Relaxed structures from a DFT study of these cases:
- HfCl4 adsorbed on a full inhibitor layer of butanal (bound by butanal → C4H7O* + ½ H2; 5.9 per nm²) on bare Mo(110)
- the reaction HfCl4 → HfCl3* + Cl* at a full inhibitor layer of butanal (bound by butanal → C4H7O* + ½ H2; 5.9 per nm²) on bare Mo(110)
- the reaction [C4H7O]* + HfCl4 → Cl* + [C4H7O]HfCl3* at a full inhibitor layer of butanal (bound by butanal → C4H7O* + ½ H2; 5.9 per nm²) on bare Mo(110)
- HfCl4 adsorbed on a full inhibitor layer of butanal (bound by butanal → C4H7O* + ½ H2; 5.9 per nm²), less one molecule per cell, on bare Mo(110)
- the reaction [C4H7O]* + HfCl4 → Cl* + [C4H7O]HfCl3* at a full inhibitor layer of butanal (bound by butanal → C4H7O* + ½ H2; 5.9 per nm²), less one molecule per cell, on bare Mo(110)

They can include metastable forms and reference structures, such as a clean host or a free molecule. Learned potentials proposed many of the starting structures, and made any amorphous part.

A slab (C36Cl4H63HfMo88O9), relaxed in r2SCAN+rVV10 with the first 44 atoms held:
201
Lattice="12.9631 0 0 -6.1003 11.8623 0 0 0 32.5" pbc="T T F"
Mo 6.482 0 6
Mo 9.15 0.539 6
Mo 11.819 1.078 6
Mo 1.525 1.618 6
Mo 4.194 2.157 6
Mo 6.863 2.696 6
Mo 9.532 3.235 6
Mo -0.762 3.774 6
Mo 1.906 4.314 6
Mo 4.575 4.853 6
Mo 7.244 5.392 6
Mo -3.05 5.931 6
Mo -0.381 6.47 6
Mo 2.288 7.01 6
Mo 4.957 7.549 6
Mo 7.625 8.088 6
Mo -2.669 8.627 6
Mo 0 9.166 6
Mo 2.669 9.706 6
Mo 5.338 10.245 6
Mo -4.957 10.784 6
Mo -2.288 11.323 6
Mo 0 0 8.223
Mo 2.669 0.539 8.223
Mo 5.338 1.078 8.223
Mo 8.007 1.618 8.223
Mo 10.676 2.157 8.223
Mo 0.381 2.696 8.223
Mo 3.05 3.235 8.223
Mo 5.719 3.774 8.223
Mo 8.388 4.314 8.223
Mo -1.906 4.853 8.223
Mo 0.763 5.392 8.223
Mo 3.431 5.931 8.223
Mo 6.1 6.47 8.223
Mo 8.769 7.01 8.223
Mo -1.525 7.549 8.223
Mo 1.144 8.088 8.223
Mo 3.813 8.627 8.223
Mo 6.482 9.166 8.223
Mo -3.813 9.706 8.223
Mo -1.144 10.245 8.223
Mo 1.525 10.784 8.223
Mo 4.194 11.323 8.223
Mo 1.516 1.591 10.417
Mo 4.18 2.161 10.43
Mo 9.546 3.233 10.385
Mo 2.288 7.027 10.431
Mo 7.63 8.092 10.444
Mo 0.004 9.187 10.413
Mo 5.318 10.239 10.441
Mo -4.96 10.768 10.402
Mo -2.294 11.327 10.449
Mo 6.472 0 10.47
Mo 9.129 0.522 10.492
Mo 11.816 1.067 10.452
Mo 6.861 2.687 10.507
Mo -0.753 3.77 10.472
Mo 1.898 4.299 10.451
Mo 4.6 4.855 10.496
Mo 7.253 5.397 10.492
Mo 9.911 5.918 10.471
Mo -0.376 6.461 10.499
Mo 4.965 7.546 10.486
Mo -2.663 8.612 10.473
Mo 2.673 9.721 10.462
Mo 2.669 0.525 12.543
Mo 10.636 2.184 12.535
Mo -0.047 0.094 12.571
Mo 7.962 1.741 12.613
Mo 2.969 3.137 12.551
Mo 3.412 5.893 12.575
Mo -1.446 7.615 12.584
Mo 1.162 8.005 12.647
Mo 6.515 9.143 12.596
Mo -3.811 9.704 12.627
Mo -1.167 10.182 12.627
Mo 5.255 1.051 12.728
Mo 0.393 2.686 12.708
Mo 5.571 3.8 12.71
Mo 8.463 4.271 12.655
Mo -1.97 4.756 12.704
Mo 0.816 5.411 12.68
Mo 6.303 6.549 12.727
Mo 8.754 7.021 12.707
Mo 3.795 8.587 12.664
Mo 1.539 10.706 12.671
Mo 4.242 11.366 12.752
O 7.092 0.461 14.019
O 3.852 4.298 14.057
O -2.415 6.452 14.096
O -0.212 4.32 14.231
O 3.826 7.163 14.226
O 10.503 0.952 14.303
O 6.219 5.121 14.281
O -3.992 8.543 14.326
O 3.015 10.565 14.296
C 11.699 0.288 14.526
C 2.602 7.771 14.516
H -0.46 10.459 14.529
C -0.083 1.169 14.557
C 7.538 4.8 14.608
C 1.417 6.926 14.627
C 7.773 9.157 14.6
C -1.079 11.423 14.643
C 5.92 0.675 14.744
H 6.803 2.866 14.736
C 7.781 3.364 14.694
C 6.598 8.319 14.738
H -0.484 2.161 14.806
H 1.728 5.873 14.764
H 6.92 7.276 14.884
H -4.494 11.827 15.067
H 2.702 8.551 15.267
H -5.099 10.004 15.279
H 5.541 11.376 15.289
C 3.853 4.271 15.428
H 7.948 5.467 15.367
C -2.712 6.304 15.419
H 4.651 9.017 15.449
C 1.056 0.81 15.492
H 1.757 1.65 15.474
H 3.916 2.225 15.495
C 0.2 4.158 15.531
H -2.831 10.502 15.485
H 6.037 1.297 15.63
H 1.275 4.001 15.628
H 0.133 8.372 15.553
C 2.993 10.869 15.613
H 8.778 1.76 15.706
H 9.707 3.219 15.673
H 9.886 5.311 15.652
H -0.386 6.72 15.742
C 0.492 7.356 15.749
C 8.687 2.845 15.798
C 5.62 8.719 15.841
C -2.097 11.267 15.755
H 3.454 0.338 15.87
H 3.835 5.259 15.874
H 0.997 10.407 16.019
H 3.939 11.21 16.01
C 3.877 3.125 16.102
H -2.212 8.216 16.076
H 5.132 6.679 16.338
H -1.671 4.26 16.445
C -2.569 7.232 16.359
H 6.017 9.599 16.363
C 1.945 10.737 16.428
C -0.607 4.131 16.59
C 0.672 0.497 16.936
C 5.425 7.595 16.85
H 6.884 11.486 17.012
C 1.154 7.291 17.124
H -0.978 9.938 17.086
C -1.469 10.915 17.105
C 8.142 3.189 17.186
H 1.994 7.985 17.203
H 7.12 2.814 17.301
H 1.533 6.284 17.317
H 0.145 1.341 17.383
H 8.104 4.268 17.357
H 6.354 7.383 17.388
H -0.723 11.655 17.395
H 1.561 0.291 17.541
C 3.873 2.973 17.585
H 4.642 7.845 17.574
C -2.838 6.977 17.804
H 4.726 2.343 17.875
H 2.988 2.389 17.88
H 9.679 5.985 17.933
H 0.443 7.54 17.918
H 8.255 8.064 17.916
H -2.233 10.89 17.885
C 1.998 11.056 17.89
H 9.905 0.401 17.955
H 8.753 2.741 17.975
H 0.835 3.497 18.039
C -0.142 3.991 18.007
H 7.433 0.043 18.1
H 4.809 4.852 18.107
H 3.047 4.902 18.151
H 4.074 10.545 18.247
H -3.295 9.038 18.292
C 3.917 4.278 18.365
H 0.012 4.988 18.439
H -1.887 6.959 18.354
C -3.737 8.048 18.414
C 3.384 11.373 18.43
H 11.579 2.261 18.487
H 1.569 10.217 18.453
C -1.157 3.254 18.879
H 10.867 3.811 18.916
H 3.937 4.089 19.439
H -3.896 7.878 19.48
H 3.351 11.553 19.506
Cl 6.448 9.779 19.727
H -0.795 3.141 19.902
Cl 6.71 5.992 20.123
Cl 3.292 7.68 20.116
Hf 5.521 7.891 20.669
Cl 5.646 8.137 22.951

A slab (C36Cl4H63HfMo88O9), relaxed in r2SCAN+rVV10 with the first 44 atoms held:
201
Lattice="12.9631 0 0 -6.1003 11.8623 0 0 0 32.5" pbc="T T F"
Mo 6.482 0 6
Mo 9.15 0.539 6
Mo 11.819 1.078 6
Mo 1.525 1.618 6
Mo 4.194 2.157 6
Mo 6.863 2.696 6
Mo 9.532 3.235 6
Mo -0.762 3.774 6
Mo 1.906 4.314 6
Mo 4.575 4.853 6
Mo 7.244 5.392 6
Mo -3.05 5.931 6
Mo -0.381 6.47 6
Mo 2.288 7.01 6
Mo 4.957 7.549 6
Mo 7.625 8.088 6
Mo -2.669 8.627 6
Mo 0 9.166 6
Mo 2.669 9.706 6
Mo 5.338 10.245 6
Mo -4.957 10.784 6
Mo -2.288 11.323 6
Mo 0 0 8.223
Mo 2.669 0.539 8.223
Mo 5.338 1.078 8.223
Mo 8.007 1.618 8.223
Mo 10.676 2.157 8.223
Mo 0.381 2.696 8.223
Mo 3.05 3.235 8.223
Mo 5.719 3.774 8.223
Mo 8.388 4.314 8.223
Mo -1.906 4.853 8.223
Mo 0.763 5.392 8.223
Mo 3.431 5.931 8.223
Mo 6.1 6.47 8.223
Mo 8.769 7.01 8.223
Mo -1.525 7.549 8.223
Mo 1.144 8.088 8.223
Mo 3.813 8.627 8.223
Mo 6.482 9.166 8.223
Mo -3.813 9.706 8.223
Mo -1.144 10.245 8.223
Mo 1.525 10.784 8.223
Mo 4.194 11.323 8.223
Mo 1.517 1.591 10.415
Mo 4.182 2.162 10.43
Mo 9.547 3.233 10.386
Mo 2.289 7.027 10.431
Mo 7.629 8.09 10.445
Mo 0.003 9.184 10.413
Mo 5.317 10.237 10.44
Mo -4.962 10.768 10.399
Mo -2.294 11.328 10.446
Mo 6.472 -0.001 10.469
Mo 9.128 0.522 10.493
Mo 11.816 1.068 10.451
Mo 6.862 2.686 10.508
Mo -0.754 3.77 10.472
Mo 1.9 4.3 10.451
Mo 4.601 4.855 10.496
Mo 7.252 5.395 10.493
Mo 9.911 5.917 10.472
Mo -0.377 6.459 10.499
Mo 4.965 7.545 10.489
Mo -2.663 8.613 10.47
Mo 2.674 9.72 10.462
Mo 2.669 0.526 12.54
Mo 10.635 2.185 12.536
Mo -0.045 0.094 12.569
Mo 7.96 1.738 12.616
Mo 2.968 3.135 12.551
Mo 3.411 5.898 12.581
Mo -1.448 7.612 12.589
Mo 1.157 8.006 12.643
Mo 6.506 9.144 12.592
Mo -3.813 9.708 12.618
Mo -1.166 10.179 12.624
Mo 5.257 1.046 12.728
Mo 0.395 2.685 12.707
Mo 5.567 3.796 12.709
Mo 8.467 4.273 12.659
Mo -1.974 4.763 12.712
Mo 0.814 5.408 12.677
Mo 6.301 6.543 12.724
Mo 8.759 7.023 12.696
Mo 3.784 8.584 12.678
Mo 1.539 10.709 12.669
Mo 4.246 11.364 12.745
O 7.097 0.453 14.03
O 3.849 4.299 14.055
O -2.359 6.452 14.137
O -0.211 4.311 14.221
O 3.794 7.16 14.246
O 10.497 0.942 14.3
O 6.215 5.107 14.28
O -3.994 8.545 14.308
O 3.032 10.539 14.286
C 11.697 0.283 14.519
C 2.567 7.767 14.523
H -0.455 10.445 14.519
C -0.089 1.17 14.552
C 7.53 4.785 14.613
C 1.378 6.928 14.628
C 7.765 9.151 14.584
C -1.076 11.409 14.64
C 5.921 0.66 14.749
H 6.807 2.846 14.725
C 7.782 3.35 14.693
C 6.598 8.301 14.718
H -0.5 2.159 14.798
H 1.688 5.874 14.765
H 6.94 7.26 14.845
H -4.513 11.826 15.104
H 2.662 8.55 15.27
H -5.113 9.991 15.273
H 5.545 11.371 15.282
C 3.856 4.279 15.428
H 7.936 5.45 15.375
C -2.755 6.317 15.433
H -2.854 10.5 15.423
C 1.036 0.819 15.506
H 1.743 1.654 15.488
H 3.903 2.231 15.508
C 0.206 4.141 15.519
H 4.639 8.89 15.502
H 6.028 1.283 15.635
H 1.274 3.94 15.607
H 9.835 5.322 15.645
H 0.106 8.379 15.565
C 3.019 10.831 15.607
H 8.821 1.756 15.681
H 9.692 3.251 15.707
C -2.108 11.236 15.735
C 8.685 2.833 15.8
H -0.428 6.733 15.759
C 0.457 7.36 15.756
H 3.461 0.314 15.881
H 3.846 5.27 15.867
C 5.642 8.663 15.851
H 1.016 10.401 16.017
H 3.972 11.15 16.004
C 3.875 3.137 16.108
H -2.36 8.243 16.146
H 6.006 9.572 16.345
H -1.65 4.343 16.447
H 5.295 6.6 16.383
C -2.743 7.255 16.378
C 1.972 10.711 16.423
C -0.593 4.156 16.584
C 0.619 0.53 16.945
C 5.574 7.535 16.872
H -0.967 9.861 16.993
H 6.853 11.502 17.019
C 1.139 7.285 17.121
C -1.512 10.806 17.076
C 8.099 3.115 17.184
H 1.986 7.972 17.191
H 7.108 2.66 17.281
H 1.515 6.274 17.299
H 6.55 7.376 17.341
H 0.05 1.367 17.353
H 7.975 4.186 17.366
H -0.817 11.555 17.46
H 1.492 0.364 17.583
C 3.876 2.994 17.594
H 4.824 7.742 17.644
C -3.307 7.017 17.739
H 9.249 6.001 17.795
H -2.305 10.668 17.817
H 2.987 2.42 17.894
H 4.724 2.358 17.884
H 0.443 7.533 17.927
H 8.805 7.695 17.889
C 2.037 11.007 17.89
H 9.939 0.361 17.95
H 8.733 2.706 17.975
H 0.817 3.428 18.02
C -0.124 3.988 17.997
H 3.073 4.936 18.148
H 4.835 4.863 18.109
H 1.364 11.846 18.118
H 4.121 10.506 18.243
C 3.935 4.302 18.367
H 0.106 4.971 18.427
H 1.621 10.155 18.445
C 3.425 11.33 18.426
H 11.498 2.34 18.494
H -1.489 6.525 18.819
H -1.888 8.243 18.839
C -1.179 3.323 18.877
H 10.879 3.935 18.909
C -2.313 7.238 18.879
H 3.949 4.119 19.443
Cl 6.918 9.688 19.409
H 3.392 11.509 19.502
H -0.823 3.199 19.901
H -2.798 7.115 19.85
Cl 6.955 5.918 20.003
Cl 3.638 7.837 20.173
Hf 5.922 7.918 20.505
Cl 6.252 8.274 22.75

A slab (C36H63Mo88O9), relaxed in r2SCAN+rVV10 with the first 44 atoms held:
196
Lattice="12.9631 0 0 -6.1003 11.8623 0 0 0 27.5" pbc="T T F"
Mo 6.482 0 6
Mo 9.15 0.539 6
Mo 11.819 1.078 6
Mo 1.525 1.618 6
Mo 4.194 2.157 6
Mo 6.863 2.696 6
Mo 9.532 3.235 6
Mo -0.762 3.774 6
Mo 1.906 4.314 6
Mo 4.575 4.853 6
Mo 7.244 5.392 6
Mo -3.05 5.931 6
Mo -0.381 6.47 6
Mo 2.288 7.01 6
Mo 4.957 7.549 6
Mo 7.625 8.088 6
Mo -2.669 8.627 6
Mo 0 9.166 6
Mo 2.669 9.706 6
Mo 5.338 10.245 6
Mo -4.957 10.784 6
Mo -2.288 11.323 6
Mo 0 0 8.223
Mo 2.669 0.539 8.223
Mo 5.338 1.078 8.223
Mo 8.007 1.618 8.223
Mo 10.676 2.157 8.223
Mo 0.381 2.696 8.223
Mo 3.05 3.235 8.223
Mo 5.719 3.774 8.223
Mo 8.388 4.314 8.223
Mo -1.906 4.853 8.223
Mo 0.763 5.392 8.223
Mo 3.431 5.931 8.223
Mo 6.1 6.47 8.223
Mo 8.769 7.01 8.223
Mo -1.525 7.549 8.223
Mo 1.144 8.088 8.223
Mo 3.813 8.627 8.223
Mo 6.482 9.166 8.223
Mo -3.813 9.706 8.223
Mo -1.144 10.245 8.223
Mo 1.525 10.784 8.223
Mo 4.194 11.323 8.223
Mo 11.816 1.069 10.45
Mo 1.517 1.592 10.416
Mo 4.18 2.161 10.429
Mo 9.546 3.234 10.385
Mo 2.289 7.028 10.431
Mo 7.628 8.09 10.447
Mo 0.003 9.185 10.413
Mo 5.317 10.238 10.44
Mo -4.961 10.767 10.401
Mo -2.294 11.328 10.447
Mo 6.472 -0.001 10.47
Mo 9.129 0.522 10.493
Mo 6.861 2.686 10.508
Mo -0.754 3.772 10.472
Mo 1.899 4.3 10.451
Mo 4.599 4.854 10.496
Mo 7.251 5.394 10.491
Mo 9.911 5.918 10.473
Mo -0.377 6.461 10.5
Mo 4.965 7.545 10.487
Mo -2.664 8.612 10.472
Mo 2.673 9.721 10.462
Mo 2.667 0.524 12.54
Mo 10.638 2.187 12.533
Mo -0.045 0.096 12.569
Mo 7.96 1.741 12.615
Mo 2.972 3.134 12.553
Mo 3.411 5.897 12.581
Mo -1.447 7.613 12.593
Mo 1.157 8.007 12.644
Mo 6.505 9.145 12.593
Mo -3.812 9.706 12.62
Mo -1.169 10.179 12.625
Mo 5.257 1.048 12.73
Mo 0.395 2.684 12.706
Mo 5.568 3.792 12.705
Mo 8.469 4.276 12.656
Mo -1.975 4.766 12.712
Mo 0.818 5.41 12.676
Mo 6.3 6.544 12.725
Mo 8.749 7.023 12.698
Mo 3.786 8.586 12.675
Mo 1.539 10.71 12.669
Mo 4.242 11.367 12.746
O 7.092 0.457 14.026
O 3.85 4.301 14.058
O -2.353 6.45 14.141
O -0.199 4.314 14.224
O 3.804 7.159 14.242
O 10.5 0.948 14.298
O 6.221 5.104 14.275
O -4.004 8.537 14.312
O 3.026 10.549 14.29
C 11.699 0.287 14.519
C 2.577 7.77 14.517
H -0.454 10.45 14.52
C -0.086 1.171 14.554
C 7.538 4.788 14.611
C 1.388 6.93 14.628
C 7.762 9.148 14.595
C -1.078 11.412 14.64
C 5.917 0.666 14.749
H 6.822 2.847 14.731
C 7.795 3.354 14.693
C 6.582 8.319 14.728
H -0.494 2.162 14.8
H 1.7 5.876 14.767
H 6.895 7.269 14.856
H -4.506 11.829 15.092
H 2.674 8.553 15.263
H -5.107 9.994 15.275
H 5.543 11.376 15.283
C 3.886 4.285 15.43
H 7.942 5.458 15.369
C -2.742 6.316 15.439
H -2.856 10.502 15.423
C 1.042 0.816 15.503
H 1.746 1.654 15.489
H 3.889 2.237 15.511
C 0.228 4.139 15.516
H 4.62 8.909 15.493
H 6.027 1.287 15.636
H 1.296 3.931 15.594
H 0.12 8.382 15.569
C 3.013 10.852 15.607
H 8.844 1.765 15.676
H 9.715 3.261 15.69
H 9.852 5.321 15.657
C -2.108 11.235 15.737
C 8.708 2.842 15.793
H -0.412 6.735 15.769
C 0.473 7.363 15.76
H 3.464 0.314 15.889
H 3.915 5.277 15.865
C 5.625 8.712 15.851
H 1.011 10.425 16.022
H 3.966 11.174 16.003
C 3.896 3.144 16.112
H -2.349 8.246 16.137
H 5.975 9.651 16.295
C -2.726 7.259 16.38
C 1.966 10.74 16.425
H -1.615 4.354 16.469
H 5.275 6.687 16.494
C -0.558 4.157 16.591
C 0.634 0.517 16.944
C 5.571 7.64 16.933
H -0.963 9.855 16.984
H 6.891 11.474 17.022
C 1.165 7.291 17.12
C -1.509 10.797 17.074
C 8.136 3.127 17.182
H 2.01 7.98 17.182
H 7.147 2.67 17.289
H 1.545 6.281 17.295
H 0.048 1.34 17.352
H 8.013 4.198 17.362
H 6.551 7.5 17.398
H -0.815 11.545 17.462
H 1.515 0.376 17.578
C 3.933 2.998 17.596
H 4.852 7.895 17.718
H 9.27 6.02 17.813
C -3.262 7.026 17.754
H -2.3 10.653 17.815
H 9.937 0.409 17.907
H 4.773 2.341 17.862
H 3.04 2.444 17.92
H 0.474 7.537 17.93
H 8.872 7.725 17.931
C 2.027 11.068 17.885
H 8.778 2.72 17.968
H 0.868 3.406 17.997
C -0.069 3.973 17.994
H 7.456 0.052 18.09
H 4.956 4.837 18.111
H 3.198 4.962 18.164
H 4.105 10.568 18.282
C 4.042 4.301 18.374
H 0.176 4.95 18.43
C 3.413 11.403 18.42
H 11.544 2.335 18.497
H 1.606 10.231 18.458
H -1.425 6.478 18.771
H -1.782 8.204 18.825
C -1.115 3.308 18.886
H -2.013 3.93 18.943
C -2.23 7.209 18.867
H 4.056 4.111 19.448
H 3.37 11.635 19.485
H -0.74 3.167 19.901
H -2.687 7.086 19.851

A slab (C36H63Mo88O9), relaxed in r2SCAN+rVV10 with the first 44 atoms held:
196
Lattice="12.9631 0 0 -6.1003 11.8623 0 0 0 27.5" pbc="T T F"
Mo 6.482 0 6
Mo 9.15 0.539 6
Mo 11.819 1.078 6
Mo 1.525 1.618 6
Mo 4.194 2.157 6
Mo 6.863 2.696 6
Mo 9.532 3.235 6
Mo -0.762 3.774 6
Mo 1.906 4.314 6
Mo 4.575 4.853 6
Mo 7.244 5.392 6
Mo -3.05 5.931 6
Mo -0.381 6.47 6
Mo 2.288 7.01 6
Mo 4.957 7.549 6
Mo 7.625 8.088 6
Mo -2.669 8.627 6
Mo 0 9.166 6
Mo 2.669 9.706 6
Mo 5.338 10.245 6
Mo -4.957 10.784 6
Mo -2.288 11.323 6
Mo 0 0 8.223
Mo 2.669 0.539 8.223
Mo 5.338 1.078 8.223
Mo 8.007 1.618 8.223
Mo 10.676 2.157 8.223
Mo 0.381 2.696 8.223
Mo 3.05 3.235 8.223
Mo 5.719 3.774 8.223
Mo 8.388 4.314 8.223
Mo -1.906 4.853 8.223
Mo 0.763 5.392 8.223
Mo 3.431 5.931 8.223
Mo 6.1 6.47 8.223
Mo 8.769 7.01 8.223
Mo -1.525 7.549 8.223
Mo 1.144 8.088 8.223
Mo 3.813 8.627 8.223
Mo 6.482 9.166 8.223
Mo -3.813 9.706 8.223
Mo -1.144 10.245 8.223
Mo 1.525 10.784 8.223
Mo 4.194 11.323 8.223
Mo 11.817 1.069 10.45
Mo 1.519 1.593 10.416
Mo 4.181 2.163 10.434
Mo 9.546 3.235 10.383
Mo 2.287 7.025 10.43
Mo 7.627 8.088 10.445
Mo 0 9.186 10.415
Mo 5.318 10.237 10.438
Mo -4.96 10.766 10.401
Mo 6.471 -0.001 10.474
Mo 9.13 0.522 10.492
Mo 6.861 2.685 10.505
Mo -0.754 3.77 10.473
Mo 1.899 4.301 10.453
Mo 4.602 4.853 10.495
Mo 7.251 5.397 10.493
Mo 9.911 5.918 10.47
Mo -0.379 6.459 10.501
Mo 4.965 7.545 10.482
Mo -2.666 8.613 10.477
Mo 2.673 9.721 10.46
Mo -2.292 11.33 10.451
Mo 2.675 0.527 12.55
Mo 10.639 2.181 12.532
Mo -0.037 0.088 12.555
Mo 7.966 1.734 12.608
Mo 2.97 3.142 12.556
Mo 8.457 4.271 12.642
Mo 3.416 5.894 12.566
Mo -1.452 7.611 12.594
Mo 1.152 8.011 12.642
Mo 6.503 9.135 12.591
Mo -3.805 9.703 12.613
Mo -1.17 10.182 12.638
Mo 5.255 1.052 12.736
Mo 0.403 2.686 12.705
Mo 5.575 3.801 12.721
Mo -1.974 4.762 12.718
Mo 0.806 5.41 12.682
Mo 6.295 6.541 12.725
Mo 8.762 7.01 12.713
Mo 3.791 8.587 12.661
Mo 1.542 10.71 12.669
Mo 4.248 11.366 12.744
O 7.109 0.461 14.025
O 3.859 4.306 14.062
O -2.381 6.447 14.14
O -0.243 4.327 14.23
O 3.802 7.166 14.22
O 10.544 0.935 14.301
O 6.229 5.116 14.292
O -4.029 8.555 14.306
O 3.03 10.561 14.291
C 11.742 0.275 14.519
C -0.043 1.157 14.54
C 2.579 7.772 14.511
H -0.453 10.461 14.544
C 7.552 4.809 14.61
C 1.392 6.934 14.619
C 7.727 9.159 14.582
C 5.938 0.68 14.749
C 7.806 3.378 14.699
H 1.701 5.874 14.719
C 6.576 8.295 14.745
C -1.065 11.429 14.659
H -0.447 2.151 14.781
H 6.842 2.864 14.789
H 6.921 7.261 14.894
H 1.712 0.029 15.022
H -5.148 10.016 15.248
H 2.68 8.552 15.261
H 5.589 11.361 15.282
H 9.811 3.246 15.423
C 3.74 4.343 15.423
H 7.974 5.488 15.35
H 4.636 9.015 15.442
C 1.104 0.821 15.474
H 1.753 1.703 15.508
C 0.129 4.186 15.542
C -2.701 6.4 15.471
H -2.835 10.564 15.534
H 6.065 1.294 15.639
H 8.903 1.79 15.616
H 0.137 8.366 15.591
C 3.032 10.864 15.608
H 4.09 2.326 15.742
C 8.822 2.875 15.703
H 1.208 4.198 15.692
H 3.532 5.338 15.808
H 9.905 5.428 15.789
H -0.396 6.718 15.765
C 0.489 7.344 15.765
C 5.587 8.678 15.845
C -2.063 11.294 15.793
H 3.53 0.387 15.93
H -2.231 8.37 15.919
H 3.984 11.204 15.988
H 1.046 10.396 16.059
C 3.85 3.277 16.209
H 5.018 6.644 16.287
C -2.608 7.43 16.308
H -1.765 3.915 16.386
H 5.992 9.536 16.398
C 2.003 10.727 16.446
C -0.699 3.967 16.563
C 5.335 7.536 16.825
C 0.716 0.416 16.895
H 7.109 11.293 16.932
C 1.166 7.258 17.133
H -0.967 9.901 17.073
C -1.408 10.901 17.118
C 8.49 3.229 17.151
H 2.056 7.889 17.185
H 0.008 1.132 17.315
H 8.378 4.306 17.302
H 7.977 8.322 17.309
H 1.467 6.23 17.355
H 6.237 7.278 17.384
H -0.614 11.599 17.384
H 1.594 0.381 17.547
H 7.552 2.759 17.454
H 4.558 7.802 17.548
C 3.644 3.329 17.686
C -3.065 7.41 17.726
H 9.272 2.871 17.828
H -3.745 9.472 17.773
H 9.999 0.39 17.927
H 0.485 7.583 17.924
H -2.14 10.906 17.929
C 2.095 11.037 17.909
H 2.848 2.624 17.962
C -0.242 3.81 17.977
H 0.845 3.92 18.029
H 3.287 4.326 17.969
H 9.512 6.418 17.981
C -4.137 8.474 17.974
H 7.529 0.016 18.145
H 5.294 2.013 18.198
H 4.185 10.539 18.24
H -0.466 2.796 18.33
H 5.681 3.733 18.297
H -2.221 7.598 18.401
C 3.492 11.365 18.42
C 4.902 2.992 18.484
H 1.688 10.19 18.477
H -0.719 5.823 18.635
H -2.006 4.654 18.914
C -0.923 4.794 18.927
H 8.47 8.45 19.007
H 3.471 11.561 19.493
H 4.696 2.97 19.556
H -0.578 4.65 19.953
